Relaxed surfaces of YbTe (Fm-3m)

Miller indices refer to the conventional cell with roughly a = 6.3 Å. A slab's termination, or an adsorbate's site, needn't be the most stable one. Unless it was free, the lattice is the bulk crystal's, which may come from another functional.

A (100) slab (5 Te and 5 Yb atoms), relaxed in r2SCAN+rVV10:
10
Lattice="4.4026 0 0 0 4.4026 0 0 0 27.6923" pbc="T T F"
Te 2.201 2.201 7.5
Yb 0 0 7.735
Yb 2.201 2.201 10.698
Te 0 0 10.758
Yb 0 0 13.846
Te 2.201 2.201 13.846
Te 0 0 16.934
Yb 2.201 2.201 16.994
Yb 0 0 19.957
Te 2.201 2.201 20.192

A (310) slab (15 Te and 15 Yb atoms), relaxed in r2SCAN+rVV10 with the first 10 atoms held:
30
Lattice="6.2262 0 0 0 9.8444 0 0 0 29.0222" pbc="T T F"
Te 0 4.922 12.542
Yb 3.113 4.922 12.542
Yb 0 7.876 13.527
Te 3.113 7.876 13.527
Te 0 0.984 14.511
Yb 3.113 0.984 14.511
Yb 0 3.938 15.496
Te 3.113 3.938 15.496
Te 0 6.891 16.48
Yb 3.113 6.891 16.48
Te 3.113 0.066 7.483
Yb 0 0.207 7.776
Te 0 3.079 8.512
Yb 3.113 2.904 8.727
Te 3.113 5.893 9.508
Yb 0 5.869 9.708
Te 0 8.848 10.549
Yb 3.113 8.836 10.458
Yb 0 1.984 11.542
Te 3.113 1.937 11.589
Te 3.113 0.032 17.433
Yb 0 9.83 17.48
Te 0 2.965 18.473
Yb 3.113 2.977 18.564
Yb 0 5.944 19.314
Te 3.113 5.92 19.515
Yb 3.113 8.909 20.296
Te 0 8.734 20.51
Yb 0 1.762 21.246
Te 3.113 1.903 21.54

A (310) slab (30 Te and 30 Yb atoms), relaxed in r2SCAN+rVV10 with the first 24 atoms held:
60
Lattice="6.2262 0 0 0 19.6889 0 0 0 30.0066" pbc="T T F"
Te 0 4.922 12.542
Yb 3.113 4.922 12.542
Te 0 14.767 12.542
Yb 3.113 14.767 12.542
Yb 0 7.876 13.527
Te 3.113 7.876 13.527
Yb 0 17.72 13.527
Te 3.113 17.72 13.527
Te 0 0.984 14.511
Yb 3.113 0.984 14.511
Te 0 10.829 14.511
Yb 3.113 10.829 14.511
Yb 0 3.938 15.496
Te 3.113 3.938 15.496
Yb 0 13.782 15.496
Te 3.113 13.782 15.496
Te 0 6.891 16.48
Yb 3.113 6.891 16.48
Te 0 16.736 16.48
Yb 3.113 16.736 16.48
Yb 0 0 17.464
Te 3.113 0 17.464
Yb 0 9.844 17.464
Te 3.113 9.844 17.464
Te 3.113 0.099 7.489
Yb 0 0.239 7.789
Te 0 3.114 8.526
Te 0 12.826 8.452
Yb 3.113 2.935 8.724
Yb 3.113 12.974 8.767
Te 3.113 5.941 9.48
Te 3.113 15.829 9.533
Yb 0 5.93 9.712
Yb 0 15.648 9.678
Te 0 8.87 10.494
Te 0 18.678 10.54
Yb 3.113 18.743 10.477
Yb 3.113 8.763 10.671
Yb 0 1.985 11.54
Yb 0 11.802 11.451
Te 3.113 11.769 11.534
Te 3.113 1.966 11.592
Te 0 12.8 18.414
Te 0 2.998 18.473
Yb 3.113 12.782 18.467
Yb 3.113 2.965 18.556
Yb 0 6.004 19.336
Te 3.113 5.897 19.512
Yb 0 15.712 19.53
Te 3.113 15.778 19.467
Yb 3.113 8.836 20.294
Yb 3.113 18.807 20.329
Te 0 8.825 20.526
Te 0 18.626 20.474
Yb 0 1.793 21.239
Yb 0 11.832 21.283
Te 3.113 11.653 21.48
Te 3.113 1.94 21.554
Yb 3.113 14.527 22.217
Te 0 14.668 22.517

A (210) slab (11 Te and 11 Yb atoms), relaxed in r2SCAN+rVV10 with the first 6 atoms held:
22
Lattice="6.2262 0 0 -3.1131 6.9611 0 0 0 29.1621" pbc="T T F"
Te 0 4.177 13.189
Yb 3.113 4.177 13.189
Te 0 0 14.581
Yb 3.113 0 14.581
Yb 0 2.784 15.973
Te 3.113 2.784 15.973
Te 3.113 0.042 7.485
Yb 0 0.134 7.81
Te 0 2.854 8.967
Yb 3.113 2.648 9.116
Yb 0 5.597 10.325
Te 3.113 5.524 10.381
Yb 0 1.408 11.791
Te 3.113 1.37 11.838
Te 0 5.591 17.324
Yb 3.113 5.553 17.371
Te 0 1.437 18.781
Yb 3.113 1.364 18.837
Yb 0 4.313 20.046
Te 3.113 4.107 20.195
Yb 3.113 6.827 21.352
Te 0 6.919 21.677

A (110) slab (14 Te and 14 Yb atoms), relaxed in r2SCAN+rVV10 with the first 16 atoms held:
28
Lattice="6.2262 0 0 0 8.8051 0 0 0 30.649" pbc="T T F"
Yb 0 0 12.023
Te 3.113 0 12.023
Yb 0 4.403 12.023
Te 3.113 4.403 12.023
Te 0 2.201 14.224
Yb 3.113 2.201 14.224
Te 0 6.604 14.224
Yb 3.113 6.604 14.224
Yb 0 0 16.425
Te 3.113 0 16.425
Yb 0 4.403 16.425
Te 3.113 4.403 16.425
Te 0 2.201 18.626
Yb 3.113 2.201 18.626
Te 0 6.604 18.626
Yb 3.113 6.604 18.626
Te 3.113 0 7.534
Yb 0 0 7.889
Te 0 2.281 9.795
Te 0 6.524 9.795
Yb 3.113 2.08 9.859
Yb 3.113 6.726 9.859
Yb 0 4.524 20.79
Yb 0 8.683 20.79
Te 3.113 0.08 20.854
Te 3.113 4.323 20.854
Yb 3.113 6.604 22.76
Te 0 6.604 23.115

A (211) slab (12 Te and 12 Yb atoms), relaxed in r2SCAN+rVV10 with the first 10 atoms held:
24
Lattice="4.4026 0 0 0 10.784 0 0 0 30.4909" pbc="T T F"
Te 0 1.797 12.704
Yb 0 7.189 12.704
Yb 2.201 3.595 13.975
Te 2.201 8.987 13.975
Yb 0 0 15.245
Te 0 5.392 15.245
Te 2.201 1.797 16.516
Yb 2.201 7.189 16.516
Yb 0 3.595 17.787
Te 0 8.987 17.787
Yb 0 10.601 7.76
Te 2.201 1.791 8.735
Yb 2.201 7.461 8.692
Yb 0 3.477 10.173
Te 0 9.004 10.297
Te 2.201 5.417 11.244
Yb 2.201 0.037 11.444
Te 2.201 5.422 18.976
Yb 2.201 10.72 19.247
Te 0 1.821 20.268
Yb 0 7.222 20.605
Yb 2.201 3.667 21.544
Te 2.201 8.974 21.597
Te 0 5.193 22.815

A (511) slab (13 Te and 13 Yb atoms), relaxed in r2SCAN+rVV10 with the first 12 atoms held:
26
Lattice="4.4026 0 0 -2.2013 11.4382 0 0 0 30.2178" pbc="T T F"
Yb 0 4.236 11.814
Te 2.201 6.355 12.413
Yb 0 8.473 13.012
Te 2.201 10.591 13.611
Yb 2.201 1.271 14.21
Te 0 3.389 14.809
Yb 2.201 5.507 15.408
Te 0 7.625 16.008
Yb 2.201 9.744 16.607
Te 2.201 0.424 17.206
Yb 0 2.542 17.805
Te 2.201 4.66 18.404
Te 0 0.992 7.599
Yb 2.201 2.877 8.285
Te 0 5.132 8.791
Yb 2.201 7.175 9.477
Te 0 9.275 10.012
Yb 2.201 11.427 10.398
Te 2.201 2.109 11.285
Yb 0 6.774 19.028
Te 2.201 8.925 19.581
Yb 0 11.077 20.209
Te 0 1.689 20.913
Yb 2.201 3.836 21.301
Te 0 5.892 22.102
Yb 2.201 8.058 22.479
